Relaxed structures: I-42d AgAlS2(110) on Fd-3m Si(110)

2 cells of AgAlS2(110) on 4 of Si(110), with [1-1-1] along [1-1-2]; the film is strained by +4.3% and −3.6% in the plane and +0.1% along its normal. The learned potential PET-MAD placed the film on the substrate, for up to three pairs of terminations. DFT then relaxed up to 6 Å on each side of the interface, with the rest of the substrate held and the rest of the film rigid, and the same atoms of each slab alone.

The interface (18 Ag, 18 Al, 8 H, 36 S and 96 Si atoms), relaxed in r2SCAN+rVV10:
176
Lattice="3.8403 5.431 0 -11.5209 5.431 0 0 0 56" pbc="T T F"
H -3.832 2.223 7.513
H 0.008 2.223 7.513
H -9.589 4.58 7.513
H -5.749 4.58 7.513
H -1.909 4.58 7.513
H 1.932 4.58 7.513
H -7.673 7.654 7.513
H -3.832 7.654 7.513
Si 0.008 1.355 8.73
Si -9.593 5.451 8.729
Si -5.753 5.451 8.729
Si -1.913 5.451 8.729
Si 1.927 5.451 8.729
Si -7.672 6.786 8.73
Si -3.832 6.786 8.73
Si 0.008 6.786 8.73
Si -3.834 2.723 10.629
Si 0.006 2.723 10.629
Si -5.754 4.077 10.628
Si -1.913 4.077 10.628
Si 1.927 4.077 10.628
Si -7.675 8.154 10.629
Si -3.834 8.154 10.629
Si -5.754 9.508 10.628
Si 0.004 1.359 12.542
Si -9.598 5.435 12.543
Si -5.758 5.435 12.543
Si -1.918 5.435 12.543
Si 1.922 5.435 12.543
Si -7.677 6.79 12.542
Si -3.836 6.79 12.542
Si 0.004 6.79 12.542
Si -3.84 2.715 14.456
Si 0 2.716 14.456
Si -5.76 4.073 14.456
Si -1.92 4.073 14.456
Si 1.92 4.073 14.456
Si -7.681 8.146 14.456
Si -3.84 8.146 14.456
Si -5.76 9.504 14.456
Si 0 1.358 16.376
Si -9.601 5.431 16.376
Si -5.76 5.431 16.376
Si -1.92 5.431 16.376
Si 1.92 5.431 16.376
Si -7.681 6.789 16.376
Si -3.84 6.789 16.376
Si 0 6.789 16.376
Si -3.84 2.715 18.297
Si 0 2.716 18.297
Si -5.76 4.073 18.297
Si -1.92 4.073 18.297
Si 1.92 4.073 18.297
Si -7.681 8.146 18.297
Si -3.84 8.146 18.297
Si -5.76 9.504 18.297
Si 0 1.358 20.217
Si -9.601 5.431 20.217
Si -5.76 5.431 20.217
Si -1.92 5.431 20.217
Si 1.92 5.431 20.217
Si -7.681 6.789 20.217
Si -3.84 6.789 20.217
Si 0 6.789 20.217
Si -3.84 2.715 22.137
Si 0 2.716 22.137
Si -5.76 4.073 22.137
Si -1.92 4.073 22.137
Si 1.92 4.073 22.137
Si -7.681 8.146 22.137
Si -3.84 8.146 22.137
Si -5.76 9.504 22.137
Si 0 1.358 24.057
Si -9.601 5.431 24.057
Si -5.76 5.431 24.057
Si -1.92 5.431 24.057
Si 1.92 5.431 24.057
Si -7.681 6.789 24.057
Si -3.84 6.789 24.057
Si 0 6.789 24.057
Si -3.849 8.179 25.949
Si -3.858 2.722 25.959
Si 0.027 2.714 26.005
Si -1.915 4.036 25.961
Si -5.764 4.091 25.997
Si 1.94 4.076 25.952
Si -7.693 8.116 25.983
Si -5.795 9.504 26.002
Si 1.963 5.463 27.828
Si -0.016 6.697 27.796
Si -3.802 6.818 27.834
Si -1.954 5.408 27.851
Si -5.743 5.501 27.911
Si -7.727 6.746 27.901
Si 0.01 1.405 27.985
Si -9.648 5.385 27.976
Si -3.852 2.68 29.621
Si -5.795 4.015 29.721
Si 0.02 2.976 29.797
Si -2.016 4.148 29.822
Si 1.98 4.229 29.77
Si -3.808 8.039 29.801
Si -7.833 8.058 29.819
Si -5.791 9.273 29.793
S -3.656 1.837 31.653
Al -8.863 6.859 31.72
S -9.295 4.663 31.783
S -5.271 5.062 31.799
Ag 2.208 5.435 31.798
S 0.407 2.13 31.852
Al -3.167 4.052 31.959
Ag -3.779 7.284 32.068
Ag -7.173 9.501 33.51
Ag -1.346 6.736 33.58
S -7.841 7.001 33.743
Al -6.444 5.232 33.8
Al -0.561 2.63 33.895
S -2.091 4.28 33.9
S 2.639 5.91 34.204
S -3.181 8.496 34.154
S -5.125 5.759 35.592
S 0.756 3.085 35.658
Al 1.356 5.246 35.907
Ag -9.12 6.431 35.906
Al -4.444 7.909 35.91
Ag -3.503 3.772 36.006
S -0.304 6.758 36.028
S -6.075 9.454 36.017
S 2.616 5.419 37.746
S -3.144 8.135 37.746
Ag -0.548 2.474 37.871
Ag -6.308 5.19 37.871
Al -1.501 6.604 37.926
Al -7.262 9.319 37.926
S -2.217 4.455 38.094
S -7.977 7.17 38.094
S -0.295 7.171 39.745
S -6.056 9.886 39.745
Al -3.422 3.888 39.916
Al -9.183 6.603 39.916
Ag 1.371 5.189 39.969
Ag -4.389 7.905 39.969
S 0.697 2.704 40.095
S -5.064 5.42 40.095
S -2.184 4.062 41.787
S -7.945 6.777 41.787
Ag -1.508 6.548 41.913
Ag -7.269 9.263 41.913
Al -0.541 2.53 41.967
Al -6.302 5.246 41.967
S 2.584 5.812 42.136
S -3.177 8.528 42.136
S 0.65 3.095 43.812
S -5.11 5.811 43.812
Ag -3.451 3.798 44.004
Al 1.379 5.25 43.952
Ag -9.212 6.514 44.004
Al -4.381 7.966 43.952
S -0.285 6.759 44.132
S -6.045 9.474 44.132
S 2.653 5.466 45.794
S -3.107 8.181 45.794
Al -1.519 6.584 46.031
Al -7.279 9.3 46.031
Ag -0.288 2.484 46.157
S -2.182 4.401 46.161
Ag -6.048 5.2 46.157
S -7.942 7.116 46.161
Al -3.897 3.888 47.499
Al -9.658 6.604 47.499
Ag 0.988 4.851 47.587
Ag -4.773 7.567 47.587
S -0.338 7.136 47.844
S -6.098 9.851 47.844
S 0.63 2.607 48.513
S -5.131 5.323 48.513

The strained slab of I-42d AgAlS2(110) alone (18 Ag, 18 Al and 36 S atoms), relaxed in r2SCAN+rVV10:
72
Lattice="3.8403 5.431 0 -11.5209 5.431 0 0 0 30.24" pbc="T T F"
S -0.311 7.149 6.535
S -6.072 9.864 6.535
S 0.618 2.643 7.151
S -5.142 5.358 7.151
Al -3.822 3.599 7.517
Ag 0.949 5.194 7.463
Al -9.582 6.314 7.517
Ag -4.812 7.909 7.463
Ag -1.317 6.682 8.785
Ag -7.077 9.397 8.785
S -2.18 4.141 8.918
S -7.94 6.856 8.918
Al -0.565 2.557 9.054
Al -6.326 5.273 9.054
S 2.625 5.817 9.284
S -3.135 8.533 9.284
S 0.658 3.102 10.886
S -5.103 5.817 10.886
Al 1.379 5.243 11.073
Al -4.381 7.959 11.073
Ag -3.449 3.795 11.156
Ag -9.21 6.51 11.156
S -0.299 6.751 11.204
S -6.06 9.466 11.204
S 2.619 5.428 12.936
S -3.142 8.143 12.936
Ag -0.545 2.483 13.062
Ag -6.306 5.198 13.062
Al -1.499 6.612 13.117
Al -7.259 9.327 13.117
S -2.214 4.463 13.285
S -7.974 7.178 13.285
S -0.293 7.179 14.936
S -6.053 9.894 14.936
Al -3.419 3.896 15.106
Al -9.18 6.612 15.106
Ag 1.374 5.197 15.159
Ag -4.386 7.913 15.159
S 0.699 2.712 15.286
S -5.061 5.428 15.286
S -2.181 4.07 16.978
S -7.942 6.785 16.978
Ag -1.505 6.556 17.103
Ag -7.266 9.271 17.103
Al -0.539 2.539 17.158
Al -6.299 5.254 17.158
S 2.586 5.821 17.326
S -3.174 8.536 17.326
S 0.653 3.103 19.002
S -5.107 5.819 19.002
Al 1.382 5.259 19.142
Al -4.379 7.974 19.142
Ag -3.449 3.807 19.195
Ag -9.209 6.522 19.195
S -0.282 6.767 19.322
S -6.043 9.482 19.322
S 2.656 5.474 20.984
S -3.105 8.189 20.984
Al -1.516 6.593 21.221
Al -7.276 9.308 21.221
Ag -0.285 2.493 21.347
Ag -6.046 5.208 21.347
S -2.179 4.409 21.352
S -7.94 7.124 21.352
Al -3.894 3.897 22.689
Al -9.655 6.612 22.689
Ag 0.99 4.86 22.777
Ag -4.77 7.575 22.777
S -0.335 7.144 23.034
S -6.095 9.859 23.034
S 0.632 2.616 23.703
S -5.128 5.331 23.703
